Relaxed structures from a DFT study of Cl on C's site in SiC (P63mc)

They can include metastable forms and reference structures, such as a clean host or a free molecule. Learned potentials proposed many of the starting structures, and made any amorphous part.

A periodic cell (C79ClSi80, net moment 1 μB), relaxed in HSE06:
160
Lattice="-6.1558 10.6622 0 7.6948 -2.6655 -10.0772 -12.3116 -5.3311 0" pbc="T T T"
Si -0.005 -5.323 -10.071
Si -6.186 -0.038 -10.076
Si -3.074 -0.021 -10.065
Si 0.031 -0.038 -10.071
Si -7.739 2.654 -10.074
Si 1.575 2.658 -10.071
Si 0.002 5.343 -10.067
Si 1.595 -2.67 -10.038
Si 4.575 -2.658 -10.043
Si -4.875 2.508 -9.969
Si -1.279 2.508 -9.966
Si -3.077 6.019 -9.818
C -6.152 -5.319 -8.194
C -3.078 -5.334 -8.194
C -7.699 -2.665 -8.198
C -4.617 -2.661 -8.196
C -1.54 -2.666 -8.198
C 1.502 -2.635 -8.152
C 4.655 -2.634 -8.156
C -9.237 -0.002 -8.188
C -6.165 -0.009 -8.19
C -3.075 -0.003 -8.189
C 0.003 0.004 -8.184
C 3.077 0.002 -8.189
C -4.636 2.647 -8.164
C -10.77 2.66 -8.196
C -7.702 2.659 -8.189
C -1.522 2.653 -8.162
C 1.544 2.666 -8.183
C -6.154 5.332 -8.19
C -0.002 5.333 -8.182
C -3.078 5.298 -8.115
Si -4.621 -6.226 -7.572
Si -3.074 -3.552 -7.574
Si -6.159 -3.548 -7.572
Si -0.003 -3.543 -7.55
Si -7.704 -0.897 -7.555
Si -4.619 -0.89 -7.561
Si -1.531 -0.897 -7.556
Si 4.625 -0.879 -7.552
Si -9.243 1.775 -7.556
Si 3.083 1.773 -7.556
Si -7.694 4.441 -7.563
Si 1.539 4.444 -7.551
Si -3.077 7.141 -7.611
Si 1.535 -0.884 -7.54
Si -6.188 1.756 -7.531
Si -3.077 1.762 -7.548
Si 0.028 1.762 -7.527
Si -4.621 4.446 -7.546
Si -1.536 4.447 -7.541
Si 0.003 7.122 -7.547
C -7.703 -6.213 -5.667
C -9.237 -3.553 -5.663
C -6.17 -3.542 -5.686
C -3.063 -3.545 -5.688
C -10.771 -0.889 -5.658
C -7.697 -0.889 -5.663
C -4.616 -0.879 -5.68
C -1.537 -0.887 -5.663
C -12.311 1.774 -5.653
C -9.235 1.774 -5.66
C -6.161 1.773 -5.654
C -3.077 1.78 -5.666
C -10.775 4.423 -5.685
C -7.69 4.436 -5.678
C -4.621 4.442 -5.661
C -1.533 4.441 -5.655
C -6.155 7.104 -5.659
C -3.078 7.121 -5.67
C 1.538 -0.88 -5.65
C 0.003 1.776 -5.648
Si -6.152 -5.326 -5.074
Si -4.616 -2.669 -5.074
Si -9.24 5.333 -5.078
Si -3.078 5.346 -5.053
Si -9.234 -5.329 -5.037
Si -10.769 -2.665 -5.033
Si -7.699 -2.667 -5.048
Si -1.533 -2.668 -5.048
Si -12.31 0 -5.033
Si -9.232 -0.001 -5.035
Si -6.155 -0.006 -5.037
Si -3.078 -0.001 -5.041
Si 0 -0.003 -5.028
Si -10.775 2.662 -5.043
Si -7.699 2.667 -5.039
Si -4.618 2.67 -5.041
Si -1.539 2.669 -5.032
Si -6.159 5.33 -5.042
Si -4.61 7.996 -5.045
Si -1.547 8 -5.049
C -7.696 -2.672 -3.157
C -4.616 -2.611 -3.173
C -6.154 -0.001 -3.155
C -3.077 0.005 -3.157
C -13.854 2.662 -3.151
C -7.69 2.66 -3.15
C -4.616 2.67 -3.162
C -12.359 5.303 -3.167
C -9.185 5.301 -3.171
C -6.151 5.329 -3.151
C -3.078 5.331 -3.158
C -7.695 7.992 -3.157
C -4.621 7.997 -3.15
C -9.242 -5.332 -3.146
C -10.773 -2.667 -3.147
C -12.308 0 -3.146
C -9.23 -0.002 -3.147
C -0.008 -0.002 -3.143
C -10.771 2.668 -3.142
C -1.54 2.666 -3.148
Si -10.772 6.221 -3.125
Si -10.782 -4.445 -2.52
Si -7.708 -4.447 -2.529
Si -12.313 -1.778 -2.518
Si -9.234 -1.78 -2.518
Si -6.163 -1.774 -2.521
Si -3.07 -1.77 -2.522
Si -13.853 0.884 -2.528
Si -10.769 0.884 -2.518
Si -7.686 0.884 -2.512
Si -4.616 0.897 -2.524
Si -1.545 0.891 -2.507
Si -12.322 3.543 -2.53
Si -9.222 3.544 -2.528
Si -15.395 3.55 -2.525
Si -6.152 3.553 -2.523
Si -3.079 3.556 -2.524
Si -7.683 6.217 -2.531
Si -4.613 6.22 -2.528
Si -6.158 8.882 -2.519
C -6.212 -1.775 -0.654
C -9.176 8.897 -0.653
C -10.788 -4.443 -0.626
C -12.311 -1.774 -0.626
C -9.237 -1.783 -0.625
C -13.852 0.875 -0.631
C -10.767 0.885 -0.625
C -7.68 0.881 -0.622
C -4.615 0.932 -0.65
C -1.547 0.9 -0.619
C -15.396 3.547 -0.626
C -12.324 3.518 -0.623
C -9.221 3.524 -0.623
C -6.154 3.557 -0.625
C -3.076 3.56 -0.629
C -13.877 6.213 -0.622
Cl -10.774 6.216 -0.616
C -7.672 6.22 -0.622
C -4.609 6.221 -0.63
C -6.156 8.88 -0.624
Si -10.778 -2.664 -0.003
Si -12.308 -0.005 -0.004
Si -9.217 -0.003 -0.004
Si -0.022 0.001 -0.004
Si -4.61 2.673 -0.005
Si -1.539 2.666 -0.004
Si -3.076 5.324 -0.005
Si -4.624 7.995 0.001

A periodic cell (C79ClSi80, charge +1), relaxed in HSE06:
160
Lattice="-6.1558 10.6622 0 7.6948 -2.6655 -10.0772 -12.3116 -5.3311 0" pbc="T T T"
Si -0.005 -5.32 -10.072
Si -6.19 -0.041 -10.076
Si -3.074 -0.021 -10.066
Si 0.035 -0.04 -10.071
Si -7.746 2.654 -10.074
Si 1.583 2.657 -10.071
Si 0.003 5.345 -10.068
Si 3.07 5.33 -10.075
Si 1.591 -2.666 -10.039
Si 4.579 -2.652 -10.045
Si -4.913 2.49 -9.959
Si -1.238 2.489 -9.955
Si -3.077 6.034 -9.816
C -6.152 -5.319 -8.19
C -3.078 -5.333 -8.191
C -7.697 -2.665 -8.191
C -4.617 -2.661 -8.193
C -1.543 -2.667 -8.192
C 1.502 -2.635 -8.153
C 4.653 -2.635 -8.156
C -9.236 -0.001 -8.187
C -6.164 -0.008 -8.189
C -3.076 -0.002 -8.19
C 0.002 0.005 -8.185
C 3.077 0.002 -8.187
C -10.77 2.664 -8.189
C -7.702 2.661 -8.188
C -4.633 2.65 -8.169
C -1.523 2.656 -8.166
C 1.545 2.667 -8.184
C -6.154 5.332 -8.19
C -0.002 5.334 -8.184
C -3.077 5.297 -8.122
Si -4.621 -6.222 -7.572
Si -3.077 -3.553 -7.573
Si -6.156 -3.549 -7.572
Si -0.003 -3.543 -7.55
Si -7.705 -0.896 -7.555
Si -4.619 -0.89 -7.565
Si -1.531 -0.896 -7.556
Si 4.624 -0.878 -7.556
Si -9.243 1.775 -7.556
Si -3.076 1.762 -7.55
Si 3.083 1.773 -7.555
Si -7.694 4.442 -7.567
Si 1.539 4.445 -7.552
Si -3.078 7.142 -7.607
Si 1.535 -0.884 -7.541
Si -6.189 1.756 -7.531
Si 0.031 1.761 -7.526
Si -4.62 4.449 -7.548
Si -1.535 4.45 -7.542
Si 0.003 7.122 -7.547
C -7.707 -6.215 -5.662
C -9.236 -3.553 -5.663
C -3.076 -3.553 -5.675
C -6.157 -3.549 -5.673
C -10.772 -0.888 -5.659
C -7.695 -0.889 -5.662
C -4.616 -0.875 -5.675
C -1.538 -0.888 -5.664
C 1.537 -0.88 -5.65
C -12.311 1.776 -5.653
C -9.235 1.776 -5.66
C -6.159 1.774 -5.655
C -3.076 1.782 -5.669
C -10.774 4.44 -5.671
C -7.685 4.435 -5.673
C -4.62 4.442 -5.664
C -1.533 4.442 -5.657
C -6.157 7.104 -5.66
C -3.079 7.121 -5.67
C 0.002 1.776 -5.649
Si -6.174 -5.337 -5.09
Si -4.616 -2.646 -5.088
Si -9.218 5.322 -5.094
Si -3.077 5.345 -5.053
Si -10.77 -2.663 -5.033
Si -7.701 -2.665 -5.047
Si -1.532 -2.666 -5.047
Si -12.309 0 -5.034
Si -9.234 -0.001 -5.036
Si -6.159 -0.002 -5.036
Si -3.073 0.005 -5.04
Si 0 -0.002 -5.028
Si 3.071 0.004 -5.037
Si -10.775 2.661 -5.043
Si -7.697 2.661 -5.038
Si -4.616 2.672 -5.041
Si -1.538 2.671 -5.032
Si -6.151 5.332 -5.041
Si -4.611 7.997 -5.044
Si -1.549 7.994 -5.048
C -7.7 -2.669 -3.158
C -4.616 -2.65 -3.178
C -6.152 -0.002 -3.155
C -3.08 0.002 -3.157
C -13.853 2.667 -3.151
C -7.691 2.664 -3.15
C -4.616 2.671 -3.163
C -12.326 5.322 -3.173
C -9.217 5.321 -3.177
C -6.155 5.329 -3.151
C -3.079 5.333 -3.158
C -7.692 7.994 -3.158
C -9.238 -5.332 -3.146
C -10.774 -2.666 -3.147
C -12.31 0 -3.146
C -9.23 -0.001 -3.147
C -0.006 0 -3.144
C -10.771 2.666 -3.144
C -1.541 2.665 -3.149
C -4.62 7.997 -3.15
Si -10.772 6.22 -2.867
Si -10.782 -4.442 -2.518
Si -7.713 -4.438 -2.534
Si -12.314 -1.778 -2.517
Si -9.238 -1.777 -2.518
Si -6.172 -1.774 -2.524
Si -3.061 -1.769 -2.524
Si -13.853 0.884 -2.526
Si -10.77 0.88 -2.517
Si -7.689 0.883 -2.509
Si -4.615 0.9 -2.523
Si -1.544 0.892 -2.505
Si -12.318 3.537 -2.535
Si -9.226 3.538 -2.532
Si -15.396 3.55 -2.523
Si -6.149 3.552 -2.521
Si -3.078 3.557 -2.522
Si -7.678 6.226 -2.535
Si -4.612 6.221 -2.525
Si -6.154 8.886 -2.517
C -6.21 -1.775 -0.658
C -9.178 8.898 -0.657
C -10.79 -4.442 -0.625
C -12.311 -1.773 -0.625
C -9.238 -1.782 -0.625
C -13.851 0.875 -0.63
C -10.767 0.887 -0.624
C -7.682 0.881 -0.62
C -4.615 0.932 -0.649
C -1.547 0.901 -0.618
C -15.396 3.548 -0.625
C -12.325 3.521 -0.629
C -9.221 3.526 -0.629
C -6.152 3.557 -0.625
C -3.075 3.561 -0.627
C -13.881 6.214 -0.628
Cl -10.773 6.231 -0.619
C -7.668 6.221 -0.629
C -4.605 6.222 -0.628
C -6.156 8.883 -0.623
Si -10.778 -2.663 -0.003
Si -12.308 -0.004 -0.004
Si -9.22 -0.003 -0.001
Si -0.022 0.003 -0.001
Si -4.608 2.673 -0.004
Si -1.539 2.668 -0.003
Si -3.074 5.323 -0.002

A periodic cell (C79ClSi80, charge +3), relaxed in HSE06:
160
Lattice="-6.1558 10.6622 0 7.6948 -2.6655 -10.0772 -12.3116 -5.3311 0" pbc="T T T"
Si -6.154 -5.322 -10.072
Si -7.685 -2.668 -10.071
Si -6.151 -0.004 -10.076
Si 3.086 0.004 -10.072
Si -7.69 2.665 -10.075
Si -4.626 2.659 -10.074
Si -4.613 -7.968 -10.048
Si 4.617 -2.636 -10.048
Si -9.204 -0.013 -10.047
Si -1.564 2.648 -10.049
Si 1.565 2.65 -10.048
Si -3.105 5.317 -10.049
C -6.156 -5.331 -8.186
C -3.082 -5.345 -8.2
C -7.696 -2.665 -8.186
C -4.631 -2.662 -8.201
C 1.553 -2.662 -8.201
C 4.619 -2.663 -8.179
C -9.23 0 -8.178
C -6.157 0 -8.189
C -3.088 0.008 -8.201
C 0.011 0.01 -8.201
C 3.081 0.001 -8.188
C -10.771 2.665 -8.179
C -7.695 2.663 -8.19
C -4.619 2.664 -8.187
C -1.54 2.664 -8.178
C 1.542 2.666 -8.179
C -6.153 5.317 -8.201
C -3.079 5.33 -8.178
C 0 5.33 -8.206
C -1.539 -2.666 -8.148
Si -4.623 -6.222 -7.555
Si -6.165 -3.555 -7.559
Si -3.124 -3.58 -7.614
Si 0.045 -3.58 -7.614
Si -7.691 -0.891 -7.552
Si -4.624 -0.887 -7.569
Si 1.546 -0.885 -7.568
Si 4.619 -0.883 -7.551
Si -1.539 -0.837 -7.614
Si -9.229 1.777 -7.552
Si -6.157 1.774 -7.558
Si -3.085 1.781 -7.557
Si 0.004 1.782 -7.555
Si 3.083 1.777 -7.552
Si -7.696 4.435 -7.569
Si -4.616 4.434 -7.557
Si -1.539 4.442 -7.554
Si 1.542 4.444 -7.555
Si -3.071 7.108 -7.555
Si 0.002 7.107 -7.556
C -7.691 -6.219 -5.66
C -9.234 -3.554 -5.661
C -6.157 -3.554 -5.662
C -3.107 -3.572 -5.697
C -10.776 -0.886 -5.666
C -7.696 -0.889 -5.66
C -4.62 -0.887 -5.669
C -1.538 -0.855 -5.698
C 1.544 -0.887 -5.67
C -12.312 1.772 -5.668
C -9.233 1.776 -5.661
C -6.155 1.777 -5.663
C -3.077 1.776 -5.663
C 0.001 1.777 -5.662
C -10.773 4.441 -5.661
C -7.695 4.438 -5.669
C -4.617 4.443 -5.663
C -1.539 4.442 -5.663
C -6.125 7.091 -5.698
C -3.077 7.109 -5.662
Si -1.539 -2.666 -5.58
Si -4.636 -2.653 -5.06
Si -3.098 0.008 -5.06
Si 0.022 0.009 -5.059
Si -9.232 5.307 -5.06
Si -6.159 5.309 -5.06
Si -4.597 8.01 -5.059
Si -9.223 -5.326 -5.043
Si -6.154 -5.331 -5.039
Si -10.769 -2.659 -5.044
Si -7.7 -2.664 -5.043
Si -9.236 -0.001 -5.041
Si -6.165 0.003 -5.044
Si -13.843 2.666 -5.045
Si -10.775 2.657 -5.045
Si -7.696 2.655 -5.044
Si -4.618 2.664 -5.049
Si -1.538 2.667 -5.04
Si -3.076 5.331 -5.04
Si 0 5.33 -5.038
C -9.229 -5.331 -3.151
C -10.773 -2.65 -3.155
C -7.71 -2.669 -3.152
C -4.642 -2.671 -3.157
C -12.315 -0.004 -3.151
C -9.237 0.001 -3.151
C -3.083 0.021 -3.157
C 0.01 0.025 -3.157
C -13.836 2.66 -3.157
C -10.783 2.652 -3.155
C -4.606 2.671 -3.16
C -1.539 2.662 -3.151
C -9.251 5.31 -3.157
C -6.139 5.315 -3.157
C -3.079 5.333 -3.151
Cl -7.694 7.997 -3.202
C -4.59 7.992 -3.157
C -6.159 0.002 -3.149
C -7.694 2.662 -3.149
C -12.306 5.332 -3.149
Si -10.738 -4.4 -2.517
Si -7.69 -4.443 -2.518
Si -12.314 -1.773 -2.519
Si -9.239 -1.767 -2.518
Si -6.208 -1.772 -2.516
Si -13.846 0.887 -2.519
Si -10.778 0.877 -2.518
Si -7.705 0.883 -2.517
Si -4.643 0.923 -2.516
Si -1.537 0.907 -2.496
Si -9.256 3.504 -2.517
Si -6.138 3.513 -2.516
Si -15.334 3.56 -2.515
Si -12.307 3.552 -2.519
Si -3.07 3.559 -2.515
Si -10.788 6.21 -2.496
Si -4.599 6.211 -2.496
Si -3.386 -1.601 -2.397
Si -7.696 5.863 -2.397
Si -5.842 9.065 -2.396
C -10.77 -4.442 -0.628
C -12.313 -1.778 -0.627
C -9.235 -1.775 -0.62
C -6.159 -1.778 -0.626
C -13.853 0.89 -0.628
C -10.773 0.886 -0.62
C -7.696 0.887 -0.62
C -4.614 0.893 -0.627
C -1.537 0.889 -0.614
C -15.385 3.553 -0.625
C -12.313 3.554 -0.628
C -9.236 3.551 -0.626
C -6.15 3.553 -0.627
C -3.076 3.555 -0.624
C -13.85 6.216 -0.628
C -10.773 6.219 -0.613
C -7.695 6.199 -0.605
C -4.616 6.22 -0.614
C -9.251 8.895 -0.605
C -6.138 8.894 -0.605
Si -10.775 -2.664 -0.009
Si -7.701 -2.674 -0.009
Si -12.319 0 -0.012
Si -9.236 0 -0.003
Si -6.154 0.003 -0.008
Si -10.783 2.663 -0.01
Si -7.691 2.665 -0.008
Si -7.694 7.996 -0.003

A periodic cell (C79ClSi80, charge -1), relaxed in HSE06:
160
Lattice="-6.1558 10.6622 0 7.6948 -2.6655 -10.0772 -12.3116 -5.3311 0" pbc="T T T"
Si -0.019 -5.318 -10.06
Si 1.522 -2.623 -10.07
Si 4.628 -2.633 -10.071
Si -6.187 -0.031 -10.071
Si -3.074 -0.009 -10.067
Si -7.745 2.657 -10.071
Si 0.009 5.326 -10.065
Si 0.024 0.05 -10.036
Si -4.874 2.528 -9.969
Si 1.521 2.625 -10.039
Si -3.086 5.619 -9.968
Si -0.949 2.324 -9.816
C -6.153 -5.331 -8.2
C -3.08 -5.334 -8.201
C -7.691 -2.667 -8.207
C -4.614 -2.665 -8.2
C -1.534 -2.665 -8.207
C 1.546 -2.664 -8.182
C 4.62 -2.661 -8.186
C -9.236 0.002 -8.188
C -6.166 -0.008 -8.185
C -3.077 -0.002 -8.185
C 3.081 0 -8.187
C -10.779 2.655 -8.207
C -7.71 2.663 -8.187
C -4.646 2.656 -8.159
C 1.587 2.681 -8.15
C -6.161 5.336 -8.184
C 0 5.325 -8.18
C -3.083 5.353 -8.158
C 0.011 -0.049 -8.15
C -1.569 2.68 -8.11
Si -4.619 -6.232 -7.575
Si -3.068 -3.55 -7.577
Si -6.16 -3.548 -7.576
Si -0.003 -3.542 -7.554
Si -7.704 -0.901 -7.555
Si -4.618 -0.893 -7.551
Si -9.247 1.774 -7.556
Si 0.029 1.76 -7.611
Si 0 7.107 -7.555
Si -1.53 -0.899 -7.548
Si 1.545 -0.894 -7.537
Si 4.621 -0.881 -7.549
Si -6.193 1.758 -7.527
Si -3.079 1.769 -7.542
Si 3.095 1.78 -7.545
Si -7.704 4.443 -7.55
Si -4.634 4.45 -7.544
Si -1.536 4.441 -7.539
Si 1.551 4.438 -7.542
Si -3.076 7.14 -7.526
C -7.683 -6.216 -5.669
C -9.229 -3.56 -5.651
C -6.191 -3.533 -5.71
C -3.041 -3.535 -5.711
C -10.774 -0.887 -5.65
C -7.701 -0.89 -5.659
C -4.62 -0.899 -5.672
C -1.539 -0.885 -5.658
C -12.316 1.772 -5.663
C -9.237 1.773 -5.662
C -6.166 1.771 -5.651
C -3.083 1.77 -5.658
C 0.013 1.771 -5.667
C -10.772 4.4 -5.71
C -7.701 4.444 -5.675
C -4.617 4.441 -5.663
C -1.54 4.445 -5.653
C -6.15 7.111 -5.662
C 1.55 -0.891 -5.647
C -3.075 7.112 -5.647
Si -6.095 -5.296 -5.05
Si -4.617 -2.733 -5.052
Si -1.539 -2.661 -5.05
Si -10.777 2.663 -5.051
Si -1.528 2.654 -5.052
Si -9.287 5.361 -5.05
Si -9.217 -5.336 -5.036
Si -7.695 -2.668 -5.045
Si -12.313 0 -5.034
Si -9.234 0.001 -5.033
Si -6.152 -0.015 -5.039
Si -3.088 -0.013 -5.042
Si 0.004 0.006 -5.043
Si -13.843 2.68 -5.039
Si -7.705 2.677 -5.037
Si -4.617 2.659 -5.041
Si 1.537 2.657 -5.042
Si -6.17 5.329 -5.041
Si -3.078 5.33 -5.032
Si -4.617 7.998 -5.029
Si -10.772 6.218 -3.257
C -10.78 2.67 -3.155
C -7.695 2.665 -3.153
C -4.614 2.662 -3.161
C -1.535 2.666 -3.157
C -9.172 5.295 -3.152
C -6.15 5.329 -3.156
C -7.702 7.996 -3.155
C -9.243 -5.334 -3.144
C -10.769 -2.665 -3.148
C -7.689 -2.668 -3.14
C -4.618 -2.593 -3.148
C -12.311 0.001 -3.147
C -9.233 0.003 -3.145
C -6.16 0.005 -3.149
C -3.076 0.005 -3.149
C -0.004 -0.004 -3.149
C -13.858 2.658 -3.147
C -12.377 5.295 -3.146
C -3.08 5.327 -3.149
C -4.621 7.992 -3.144
Si -7.705 -4.453 -2.523
Si -10.78 -4.444 -2.527
Si -12.309 -1.777 -2.525
Si -9.233 -1.775 -2.52
Si -6.151 -1.765 -2.524
Si -3.083 -1.769 -2.527
Si -13.854 0.883 -2.524
Si -10.773 0.894 -2.52
Si -7.692 0.898 -2.515
Si -4.617 0.888 -2.524
Si -1.539 0.891 -2.529
Si -3.077 3.549 -2.526
Si -15.395 3.551 -2.519
Si -12.326 3.552 -2.526
Si -9.232 3.554 -2.519
Si -6.151 3.551 -2.525
Si -7.691 6.215 -2.519
Si -4.621 6.213 -2.51
Si -6.163 8.88 -2.521
C -10.79 -4.439 -0.631
C -12.309 -1.776 -0.631
C -9.235 -1.771 -0.626
C -6.179 -1.752 -0.615
C -13.851 0.877 -0.63
C -10.776 0.889 -0.627
C -7.69 0.905 -0.624
C -4.613 0.887 -0.624
C -1.536 0.895 -0.632
C -15.402 3.549 -0.622
C -12.33 3.532 -0.615
C -9.26 3.5 -0.647
C -6.116 3.534 -0.648
C -3.069 3.55 -0.631
C -13.893 6.227 -0.614
Cl -10.782 6.22 -0.609
C -4.615 6.208 -0.622
C -7.654 6.264 -0.646
C -9.222 8.903 -0.616
C -6.161 8.884 -0.627
Si -13.846 -2.66 -0.005
Si -10.776 -2.661 -0.005
Si -12.308 -0.002 -0.004
Si -9.224 0.017 -0.009
Si -0.008 -0.007 -0.009
Si -4.606 2.667 -0.004
Si -3.086 5.326 -0.009
Si -4.63 7.977 0

A periodic cell (C79ClSi80, charge +3), relaxed in HSE06:
160
Lattice="-6.1558 10.6622 0 7.6948 -2.6655 -10.0772 -12.3116 -5.3311 0" pbc="T T T"
Si -0.018 -5.32 -10.061
Si -1.545 -2.667 -10.076
Si 1.526 -2.619 -10.071
Si 4.637 -2.61 -10.073
Si -6.195 -0.044 -10.074
Si -3.078 -0.018 -10.062
Si 0.033 -0.032 -10.07
Si 3.088 0.007 -10.075
Si -7.753 2.656 -10.073
Si 1.596 2.658 -10.07
Si 0.017 5.343 -10.058
Si 3.072 5.329 -10.072
Si -4.945 2.478 -9.943
Si -1.214 2.482 -9.942
Si -3.075 5.706 -9.942
C -6.156 -5.328 -8.192
C -3.077 -5.33 -8.192
C -7.695 -2.665 -8.191
C -4.616 -2.662 -8.192
C -1.537 -2.663 -8.192
C 1.538 -2.661 -8.186
C 4.617 -2.661 -8.188
C -9.235 0 -8.186
C -6.163 -0.002 -8.189
C -3.076 -0.001 -8.189
C 0.002 0 -8.185
C 3.077 0.003 -8.189
C -10.775 2.666 -8.191
C -7.702 2.663 -8.188
C -4.628 2.661 -8.163
C -1.528 2.662 -8.162
C 1.544 2.665 -8.184
C -6.158 5.335 -8.188
C -3.077 5.344 -8.162
C 0.004 5.335 -8.185
Si -4.618 -6.22 -7.571
Si -6.157 -3.551 -7.571
Si -3.077 -3.552 -7.571
Si -0.005 -3.546 -7.552
Si -7.703 -0.895 -7.553
Si -4.622 -0.89 -7.565
Si -1.536 -0.894 -7.551
Si 4.616 -0.88 -7.564
Si -9.245 1.774 -7.552
Si 3.087 1.776 -7.551
Si -7.7 4.441 -7.564
Si 0.004 7.117 -7.551
Si 1.544 -0.883 -7.547
Si -6.195 1.756 -7.519
Si -3.077 1.754 -7.544
Si 0.038 1.759 -7.514
Si 1.547 4.443 -7.548
Si -4.638 4.456 -7.544
Si -1.516 4.458 -7.541
Si -3.077 7.151 -7.516
C -7.708 -6.225 -5.672
C -9.233 -3.553 -5.659
C -6.157 -3.551 -5.673
C -3.075 -3.551 -5.674
C -10.773 -0.888 -5.66
C -7.696 -0.888 -5.66
C -4.617 -0.871 -5.674
C -1.539 -0.887 -5.661
C 1.537 -0.888 -5.659
C -12.313 1.779 -5.66
C -9.236 1.778 -5.66
C -3.077 1.782 -5.665
C -10.773 4.442 -5.673
C -7.682 4.436 -5.674
C -4.614 4.443 -5.665
C -1.539 4.445 -5.663
C -6.156 7.109 -5.661
C -6.159 1.777 -5.648
C 0.004 1.776 -5.645
C -3.08 7.112 -5.646
Si -6.176 -5.34 -5.101
Si -4.617 -2.642 -5.102
Si -9.215 5.321 -5.102
Si -10.767 -2.661 -5.03
Si -7.698 -2.663 -5.043
Si -1.536 -2.662 -5.044
Si -12.308 0.002 -5.036
Si -9.236 0 -5.038
Si -6.161 -0.001 -5.039
Si -3.074 0.005 -5.042
Si 0 -0.003 -5.031
Si 3.071 0.002 -5.041
Si -13.85 2.666 -5.036
Si -10.774 2.663 -5.044
Si -7.7 2.664 -5.039
Si -4.616 2.667 -5.035
Si -1.537 2.669 -5.033
Si -6.151 5.334 -5.042
Si -3.076 5.331 -5.034
Si -4.622 8.002 -5.031
C -9.236 -5.332 -3.151
C -4.616 -2.643 -3.18
C -12.312 0.002 -3.15
C -6.154 0.003 -3.15
C -3.079 0.005 -3.153
C -7.693 2.668 -3.15
C -4.615 2.668 -3.151
C -1.539 2.669 -3.151
C -12.329 5.323 -3.178
C -9.216 5.323 -3.18
C -6.154 5.33 -3.153
C -3.078 5.331 -3.152
C -10.772 -2.664 -3.146
C -7.694 -2.665 -3.143
C -9.234 0.001 -3.149
C -0.002 -0.001 -3.147
C -13.854 2.667 -3.149
C -10.773 2.668 -3.143
C -7.696 7.998 -3.144
C -4.62 7.997 -3.147
Si -10.773 6.221 -2.932
Si -10.778 -4.439 -2.523
Si -7.714 -4.439 -2.538
Si -12.311 -1.775 -2.52
Si -9.24 -1.773 -2.519
Si -6.167 -1.764 -2.538
Si -3.066 -1.761 -2.539
Si -13.851 0.884 -2.525
Si -10.774 0.883 -2.521
Si -7.698 0.888 -2.528
Si -4.616 0.896 -2.524
Si -1.535 0.896 -2.524
Si -12.319 3.539 -2.537
Si -9.229 3.54 -2.538
Si -15.396 3.553 -2.522
Si -6.15 3.554 -2.523
Si -3.076 3.556 -2.52
Si -7.677 6.224 -2.538
Si -4.611 6.221 -2.523
Si -6.152 8.89 -2.517
C -10.788 -4.438 -0.629
C -12.308 -1.772 -0.627
C -9.233 -1.777 -0.625
C -6.169 -1.757 -0.629
C -13.851 0.875 -0.63
C -10.772 0.892 -0.626
C -7.702 0.886 -0.632
C -4.617 0.894 -0.625
C -1.531 0.902 -0.63
C -12.325 3.53 -0.628
C -9.224 3.535 -0.629
C -15.397 3.552 -0.625
C -6.151 3.554 -0.625
C -3.076 3.554 -0.626
C -13.88 6.223 -0.629
Cl -10.773 6.221 -0.632
C -7.667 6.224 -0.629
C -4.603 6.224 -0.628
C -9.218 8.909 -0.63
C -6.16 8.885 -0.623
Si -13.845 -2.653 -0.003
Si -10.778 -2.662 -0.002
Si -12.31 -0.003 -0.003
Si -0.007 0.002 0.001
Si -3.074 5.323 0
